Relaxed structures: Pt(001) on LaPO4(010) (monazite structure)

The metal film is strained to fit the substrate, and the learned potential PET-MAD placed it. DFT then relaxed the substrate's upper half and the film's two nearest planes, with the rest of the film rigid.

The interface (16 La, 64 O, 16 P and 44 Pt atoms), relaxed in r2SCAN+rVV10:
140
Lattice="-3.8744 5.2095 0 -8.8051 -10.4189 0 0 0 32.6951" pbc="T T F"
O -10.012 -5.684 5.5
O -5.61 -0.474 5.5
O -7.62 -6.499 6.146
O -3.218 -1.29 6.146
P -9.126 -6.452 6.48
P -4.724 -1.242 6.48
La -11.134 -3.864 6.584
La -6.732 1.346 6.584
O -9.544 -7.937 6.654
O -5.141 -2.728 6.654
O -4.782 -5.45 6.805
O -0.38 -0.24 6.805
O -8.996 -2.805 6.962
O -4.594 2.405 6.962
La -6.908 -4.27 7.718
P -8.665 -1.489 7.71
La -2.506 0.94 7.718
P -4.262 3.72 7.71
O -9.203 -5.627 7.815
O -4.801 -0.417 7.815
O -7.277 -1.769 8.296
O -2.875 3.44 8.296
O -5.848 -6.371 8.793
O -1.446 -1.162 8.793
O -11.313 -4.038 8.957
O -6.91 1.172 8.957
O -9.856 -8.7 9.569
O -5.453 -3.491 9.569
La -10.197 -6.073 10.035
O -7.956 -4.531 10.044
La -5.795 -0.864 10.035
O -3.553 0.679 10.044
P -8.402 -8.757 10.058
P -3.999 -3.548 10.058
O -8.059 -7.334 10.493
O -3.657 -2.124 10.493
O -7.739 -2.121 10.982
O -3.336 3.088 10.982
O -8.297 -9.797 11.201
O -3.894 -4.588 11.201
La -6.051 -6.144 11.271
P -8.111 -3.577 11.26
La -1.649 -0.934 11.271
P -3.709 1.632 11.26
O -9.617 -3.531 11.612
O -5.215 1.678 11.612
O -7.226 -4.177 12.364
O -2.823 1.033 12.364
O -9.857 -6.242 12.478
O -5.454 -1.033 12.478
O -7.475 -6.892 13.237
O -3.073 -1.679 13.243
P -8.979 -6.841 13.589
O -4.955 -5.83 13.639
La -11.043 -4.28 13.577
P -4.58 -1.631 13.591
La -6.644 0.926 13.576
O -4.403 4.576 13.647
O -9.353 -8.296 13.875
O -4.955 -3.086 13.875
O -9.055 -3.08 14.393
O -4.646 2.112 14.372
O -9.138 -5.883 14.803
La -6.898 -4.338 14.796
P -8.716 -1.644 14.801
O -4.743 -0.676 14.803
La -2.484 0.846 14.788
P -4.297 3.539 14.798
O -7.243 -1.692 15.237
O -2.83 3.474 15.251
O -5.784 -6.343 15.905
O -1.363 -1.168 15.907
O -11.307 -4.087 16.054
O -6.914 1.16 16.051
O -9.866 -8.66 16.577
O -5.478 -3.419 16.585
O -3.498 0.383 17.014
P -8.466 -8.93 17.148
La -10.244 -6.183 17.126
O -7.91 -4.839 17.077
P -4.074 -3.693 17.147
La -5.853 -0.936 17.124
O -8.126 -7.593 17.847
O -3.725 -2.365 17.86
O -7.739 -2.419 17.994
O -12.35 -4.948 18.082
O -7.96 0.287 18.073
O -3.264 2.743 18.067
P -8.117 -3.878 18.266
P -3.658 1.27 18.263
La -6.041 -6.47 18.37
La -1.586 -1.345 18.357
O -9.612 -3.909 18.62
O -5.149 1.239 18.617
O -2.711 0.617 19.299
O -7.212 -4.481 19.374
Pt -8.957 -9.918 21.333
Pt -9.556 -7.087 21.325
Pt -10.173 -4.295 21.276
Pt -7.523 -3.556 21.274
Pt -8.168 -0.87 21.322
Pt -2.81 -0.184 21.267
Pt -6.045 2.353 21.341
Pt -6.889 -6.751 21.395
Pt -4.824 -3.28 21.357
Pt -5.506 -0.496 21.353
Pt -3.434 3.009 21.351
Pt -7.944 -8.307 23.247
Pt -11.168 -5.886 23.245
Pt -8.518 -5.418 23.185
Pt -5.9 -4.949 23.199
Pt -9.13 -2.623 23.234
Pt -6.496 -2.119 23.246
Pt -3.823 -1.624 23.24
Pt -7.098 0.726 23.237
Pt -4.419 1.195 23.184
Pt -1.805 1.666 23.18
Pt -1.179 -1.152 23.251
Pt -8.951 -9.934 25.124
Pt -9.56 -7.092 25.124
Pt -6.902 -6.618 25.124
Pt -10.168 -4.25 25.124
Pt -7.511 -3.777 25.124
Pt -4.853 -3.303 25.124
Pt -8.119 -0.935 25.124
Pt -5.461 -0.462 25.124
Pt -2.804 0.012 25.124
Pt -6.07 2.38 25.124
Pt -3.412 2.853 25.124
Pt -7.927 -8.276 27.087
Pt -11.193 -5.908 27.087
Pt -8.535 -5.434 27.087
Pt -5.877 -4.961 27.087
Pt -9.143 -2.593 27.087
Pt -6.486 -2.119 27.087
Pt -3.828 -1.646 27.087
Pt -1.171 -1.172 27.087
Pt -7.094 0.722 27.087
Pt -4.437 1.196 27.087
Pt -1.779 1.669 27.087

The substrate's slab alone (16 La, 64 O and 16 P atoms), relaxed in r2SCAN+rVV10:
96
Lattice="-3.8744 5.2095 0 -8.8051 -10.4189 0 0 0 32.6951" pbc="T T F"
O -10.012 -5.684 5.5
O -5.61 -0.474 5.5
O -7.62 -6.499 6.146
O -3.218 -1.29 6.146
P -9.126 -6.452 6.48
P -4.724 -1.242 6.48
La -11.134 -3.864 6.584
La -6.732 1.346 6.584
O -9.544 -7.937 6.654
O -5.141 -2.728 6.654
O -4.782 -5.45 6.805
O -0.38 -0.24 6.805
O -8.996 -2.805 6.962
O -4.594 2.405 6.962
La -6.908 -4.27 7.718
P -8.665 -1.489 7.71
La -2.506 0.94 7.718
P -4.262 3.72 7.71
O -9.203 -5.627 7.815
O -4.801 -0.417 7.815
O -7.277 -1.769 8.296
O -2.875 3.44 8.296
O -5.848 -6.371 8.793
O -1.446 -1.162 8.793
O -11.313 -4.038 8.957
O -6.91 1.172 8.957
O -9.856 -8.7 9.569
O -5.453 -3.491 9.569
La -10.197 -6.073 10.035
O -7.956 -4.531 10.044
La -5.795 -0.864 10.035
O -3.553 0.679 10.044
P -8.402 -8.757 10.058
P -3.999 -3.548 10.058
O -8.059 -7.334 10.493
O -3.657 -2.124 10.493
O -7.739 -2.121 10.982
O -3.336 3.088 10.982
O -8.297 -9.797 11.201
O -3.894 -4.588 11.201
La -6.051 -6.144 11.271
P -8.111 -3.577 11.26
La -1.649 -0.934 11.271
P -3.709 1.632 11.26
O -9.617 -3.531 11.612
O -5.215 1.678 11.612
O -7.226 -4.177 12.364
O -2.823 1.033 12.364
O -9.857 -6.242 12.478
O -5.454 -1.033 12.478
O -7.465 -6.888 13.23
O -3.063 -1.678 13.23
P -8.971 -6.842 13.581
La -11.033 -4.276 13.57
P -4.569 -1.632 13.581
O -8.787 -0.622 13.639
La -6.63 0.933 13.57
O -4.384 4.588 13.639
O -9.344 -8.297 13.86
O -4.941 -3.087 13.86
O -9.025 -3.084 14.348
O -4.622 2.126 14.348
O -9.127 -5.888 14.797
La -6.886 -4.345 14.805
P -8.682 -1.661 14.781
O -4.725 -0.678 14.797
La -2.484 0.865 14.805
P -4.28 3.548 14.781
O -7.228 -1.718 15.27
O -2.825 3.492 15.27
O -5.77 -6.379 15.882
O -1.367 -1.17 15.882
O -11.24 -4.046 16.045
O -6.838 1.163 16.045
O -9.809 -8.649 16.545
O -5.407 -3.439 16.545
O -7.882 -4.789 17.022
O -3.479 0.421 17.022
P -8.421 -8.928 17.129
La -10.178 -6.148 17.121
P -4.018 -3.718 17.129
La -5.776 -0.939 17.121
O -8.089 -7.612 17.876
O -3.686 -2.402 17.876
O -12.303 -4.966 18.035
O -7.9 0.243 18.035
O -7.541 -2.48 18.184
O -3.139 2.73 18.184
La -5.95 -6.554 18.255
La -1.548 -1.345 18.255
P -7.959 -3.967 18.356
P -3.557 1.243 18.356
O -9.466 -3.918 18.691
O -5.063 1.291 18.691
O -7.075 -4.735 19.337
O -2.673 0.475 19.337

The strained film alone (44 Pt atoms), relaxed in r2SCAN+rVV10:
44
Lattice="-3.8744 5.2095 0 -8.8051 -10.4189 0 0 0 32.6951" pbc="T T F"
Pt -8.986 -9.913 21.74
Pt -9.594 -7.071 21.74
Pt -6.937 -6.598 21.74
Pt -10.203 -4.23 21.74
Pt -7.545 -3.756 21.74
Pt -4.888 -3.283 21.74
Pt -8.154 -0.915 21.74
Pt -5.496 -0.441 21.74
Pt -2.839 0.032 21.74
Pt -6.105 2.4 21.74
Pt -3.447 2.874 21.74
Pt -7.961 -8.254 23.616
Pt -11.227 -5.886 23.616
Pt -8.57 -5.412 23.616
Pt -5.912 -4.939 23.616
Pt -9.178 -2.571 23.616
Pt -6.52 -2.097 23.616
Pt -3.863 -1.624 23.616
Pt -1.205 -1.15 23.616
Pt -7.129 0.744 23.616
Pt -4.471 1.218 23.616
Pt -1.814 1.691 23.616
Pt -8.985 -9.909 25.514
Pt -9.593 -7.067 25.514
Pt -6.935 -6.594 25.514
Pt -10.201 -4.226 25.514
Pt -7.544 -3.752 25.514
Pt -4.886 -3.278 25.514
Pt -8.152 -0.91 25.514
Pt -5.495 -0.437 25.514
Pt -2.837 0.037 25.514
Pt -6.103 2.405 25.514
Pt -3.446 2.878 25.514
Pt -7.96 -8.251 27.477
Pt -11.226 -5.883 27.477
Pt -8.568 -5.41 27.477
Pt -5.911 -4.936 27.477
Pt -9.177 -2.568 27.477
Pt -6.519 -2.094 27.477
Pt -3.862 -1.621 27.477
Pt -1.204 -1.147 27.477
Pt -7.128 0.747 27.477
Pt -4.47 1.221 27.477
Pt -1.812 1.694 27.477
